Relaxed structures: Pm-3m TbHg(110) on C2/c LiTa3O8(110)

2 cells of TbHg(110) on 1 of LiTa3O8(110), with [1-10] along [001]; the film is strained by +0.5% and −3.8% in the plane and +1.2% along its normal. The learned potential PET-MAD placed the film on the substrate, for up to three pairs of terminations. DFT then relaxed up to 6 Å on each side of the interface, with the rest of the substrate held and the rest of the film rigid, and the same atoms of each slab alone.

The interface (10 Hg, 6 Li, 48 O, 18 Ta and 10 Tb atoms), relaxed in r2SCAN+rVV10:
92
Lattice="5.0269 0 0 -0.0631 7.4212 0 0 0 48" pbc="T T F"
O 1.553 0.21 6.507
O 4.384 1.633 7.851
Ta 0.987 0.637 8.071
O 1.822 2.465 8.497
O -0.049 6.377 8.593
Li 0.864 4.193 8.754
O 2.62 0.104 9.281
O 4.011 4.068 9.29
Ta 3.462 2.24 9.394
Ta 3.546 5.955 9.743
O 1.813 5.09 10.311
O 0.058 1.329 10.365
O 2.62 2.249 11.189
O 4.388 6.093 11.389
Ta 1.045 1.495 11.985
Ta 1.056 5.082 12.115
O 0.29 3.396 12.176
O 1.878 7.146 12.21
O 4.471 0.894 12.989
O 2.642 4.855 13.06
Li 3.581 3.031 13.318
Ta 3.535 6.64 13.354
O 0.128 5.745 13.786
O 1.831 1.994 13.883
O 2.818 6.895 15.06
O 4.52 3.144 15.157
Ta 1.113 2.248 15.589
Li 1.067 5.857 15.625
O 2.007 4.034 15.883
O 0.24 0.573 15.954
O 2.782 1.715 16.689
Ta 3.626 3.79 16.847
O 4.344 5.513 16.754
Ta 3.581 7.387 16.873
O 0.268 2.819 17.59
O 1.958 6.609 17.652
O 4.506 0.136 18.623
O 2.754 3.768 18.562
Ta 1.131 2.99 19.341
Ta 1.085 6.587 19.367
O 1.993 1.241 19.524
O 0.367 4.864 19.459
O 4.534 2.383 20.259
O 2.705 6.343 20.331
Ta 3.662 0.707 20.624
Li 3.644 4.519 20.589
O 0.191 7.233 21.057
O 1.894 3.482 21.153
O 2.944 0.962 22.331
O 4.583 4.632 22.427
Ta 1.176 3.737 22.86
Li 1.131 7.346 22.895
O 0.304 2.061 23.225
O 2.07 5.522 23.153
O 2.851 3.209 23.946
Ta 3.681 1.457 24.114
Ta 3.711 5.279 24.118
O 4.424 7.01 24.056
O 2.073 0.626 24.893
O 0.347 4.299 24.858
O 4.461 1.715 25.907
O 2.912 5.312 25.883
O 1.992 2.693 26.539
Ta 1.131 0.769 26.572
Ta 1.254 4.58 26.642
O 0.489 6.39 26.797
O 2.645 0.512 27.739
Ta 3.556 2.491 27.745
Li 3.726 6.095 27.686
O 4.889 3.934 27.801
O 0.164 1.341 28.277
O 2.635 2.458 29.401
Tb 1.59 0.569 29.874
Tb 1.713 4.285 30.175
Hg 4.137 6.116 30.76
Hg 4.411 2.55 31.209
Hg 1.724 6.205 32.778
Hg 1.878 2.429 33.228
Tb 4.293 0.504 33.303
Tb 4.24 4.431 33.371
Tb 1.748 0.596 35.951
Hg 4.246 2.451 35.951
Tb 1.717 4.307 35.951
Hg 4.215 6.162 35.951
Tb 4.259 0.591 38.546
Tb 4.227 4.302 38.546
Hg 1.735 2.462 38.693
Hg 1.703 6.173 38.693
Hg 4.237 2.468 41.181
Hg 4.205 6.178 41.181
Tb 1.74 0.609 41.302
Tb 1.709 4.319 41.302

The strained slab of Pm-3m TbHg(110) alone (10 Hg and 10 Tb atoms), relaxed in r2SCAN+rVV10:
20
Lattice="5.0269 0 0 -0.0631 7.4212 0 0 0 24" pbc="T T F"
Tb 2.118 0.644 6.649
Tb 2.087 4.354 6.648
Hg 4.615 2.499 6.85
Hg 4.584 6.21 6.851
Hg 2.102 2.5 9.203
Hg 2.071 6.21 9.203
Tb 4.632 0.645 9.39
Tb 4.6 4.355 9.39
Tb 2.118 0.642 12.003
Hg 4.616 2.497 12.003
Tb 2.087 4.353 12.003
Hg 4.584 6.208 12.003
Tb 4.628 0.637 14.599
Tb 4.597 4.348 14.599
Hg 2.104 2.508 14.745
Hg 2.073 6.219 14.745
Hg 4.606 2.514 17.233
Hg 4.575 6.224 17.233
Tb 2.11 0.655 17.354
Tb 2.079 4.365 17.354

The interface (10 Hg, 6 Li, 48 O, 18 Ta and 10 Tb atoms), relaxed in r2SCAN+rVV10:
92
Lattice="5.0269 0 0 -0.0631 7.4212 0 0 0 50.4" pbc="T T F"
O 1.691 0.329 7.09
Li 3.03 1.61 7.185
O 4.431 1.613 8.378
Ta 0.999 0.579 8.701
O 1.977 2.326 8.935
O 4.927 6.402 9.108
O 2.612 0.042 9.872
O 3.97 4.04 9.881
Ta 3.5 2.246 10.03
Ta 3.556 5.883 10.314
O 0.108 1.31 10.886
O 1.842 5.128 10.976
O 2.619 2.244 11.751
O 4.397 6.093 11.964
Ta 1.033 1.482 12.582
Ta 1.049 5.064 12.69
O 0.282 3.367 12.755
O 1.874 7.171 12.82
O 4.471 0.894 13.571
O 2.642 4.855 13.642
Li 3.581 3.031 13.9
Ta 3.535 6.64 13.936
O 0.128 5.745 14.368
O 1.831 1.994 14.465
O 2.818 6.895 15.642
O 4.52 3.144 15.739
Ta 1.113 2.248 16.171
Li 1.067 5.857 16.207
O 0.24 0.573 16.536
O 2.007 4.034 16.465
O 2.782 1.715 17.271
O 4.344 5.513 17.336
Ta 3.626 3.79 17.429
Ta 3.581 7.387 17.455
O 0.268 2.819 18.172
O 1.958 6.609 18.234
O 2.754 3.768 19.144
O 4.506 0.136 19.205
Ta 1.131 2.99 19.923
Ta 1.085 6.587 19.949
O 0.367 4.864 20.041
O 1.993 1.241 20.107
O 4.534 2.383 20.841
O 2.705 6.343 20.913
Ta 3.662 0.707 21.206
Li 3.644 4.519 21.171
O 0.191 7.233 21.639
O 1.894 3.482 21.735
O 2.944 0.962 22.913
O 4.583 4.632 23.009
Ta 1.176 3.737 23.442
Li 1.131 7.346 23.477
O 2.07 5.522 23.735
O 0.304 2.061 23.807
O 2.843 3.203 24.549
O 4.426 7.001 24.639
Ta 3.661 5.294 24.684
Ta 3.732 1.456 24.758
O 0.324 4.282 25.424
O 2.131 0.718 25.603
O 2.864 5.232 26.405
O 4.621 1.65 26.51
Ta 1.158 4.507 27.067
Ta 1.262 0.703 27.315
O 2.139 2.882 27.487
O 0.697 6.337 27.466
O 4.779 3.945 28.24
O 2.783 0.594 28.416
Ta 3.786 2.333 28.578
O 0.328 1.334 28.968
Li 1.684 1.176 30.254
O 3.127 2.623 30.263
Tb 3.588 2.85 32.381
Tb 3.593 6.553 32.763
Hg 1.119 0.954 32.933
Hg 1.074 4.718 32.881
Hg 3.617 1.055 35.178
Hg 3.596 4.647 35.19
Tb 1.095 2.857 35.369
Tb 1.068 6.547 35.472
Hg 1.12 0.994 38.034
Tb 3.618 2.849 38.034
Hg 1.089 4.704 38.034
Tb 3.586 6.56 38.034
Tb 1.101 2.844 40.629
Tb 1.07 6.555 40.629
Hg 3.636 1.005 40.775
Hg 3.604 4.715 40.775
Hg 1.111 1.01 43.263
Hg 1.079 4.721 43.263
Tb 3.61 2.862 43.384
Tb 3.579 6.572 43.384
